Relaxed point defects in TiRhSn (F-43m)

Each is one defect in a periodic cell, named by the atoms that it adds and removes. Nearby atoms may have rearranged, and its site needn't be the most stable one. Unless it was free, the lattice is the bulk crystal's, which may come from another functional.

One Ti vacancy (Rh16Sn16Ti15, net moment 12.7 μB), relaxed in r2SCAN:
47
Lattice="-6.1436 6.1436 -6.1436 6.1436 6.1436 -6.1436 6.1436 -6.1436 -6.1436" pbc="T T T"
Ti 3.057 3.057 -12.366
Sn 6.144 3.072 -12.287
Sn 3.072 6.144 -12.287
Rh 1.455 1.455 -10.832
Rh 7.681 1.569 -10.718
Rh 4.574 4.574 -10.75
Rh 1.569 7.681 -10.718
Sn 2.978 2.978 -9.31
Ti 3.057 -0.078 -9.23
Sn 0 0 -9.155
Sn 6.144 0 -9.215
Ti 9.23 0.078 -9.23
Ti -0.078 3.057 -9.23
Ti 6.065 3.086 -9.201
Sn 0 6.144 -9.215
Ti 3.086 6.065 -9.201
Ti 0.078 9.23 -9.23
Rh 1.569 -1.569 -7.681
Rh 7.713 -1.537 -7.713
Rh 4.574 1.537 -7.713
Rh -1.569 1.569 -7.681
Rh 1.537 4.574 -7.713
Rh -1.537 7.713 -7.713
Ti 3.086 3.086 -6.222
Ti 3.086 -3.086 -6.065
Sn 6.144 -3.011 -6.144
Ti 0 0 -6.144
Sn 3.072 0 -6.144
Ti 6.144 0 -6.144
Sn 6.144 3.011 -6.144
Ti -3.086 3.086 -6.065
Sn 0 3.072 -6.144
Sn -3.011 6.144 -6.144
Ti 0 6.144 -6.144
Sn 3.011 6.144 -6.144
Rh 4.689 4.689 -4.689
Rh 4.574 -1.537 -4.574
Rh 1.569 1.569 -4.606
Rh -1.537 4.574 -4.574
Sn 3.166 3.166 -3.166
Sn 0 0 -3.132
Ti 3.057 0.078 -3.057
Ti 0.078 3.057 -3.057
Sn 2.978 -2.978 -2.978
Sn -2.978 2.978 -2.978
Rh 1.455 -1.455 -1.455
Rh -1.455 1.455 -1.455
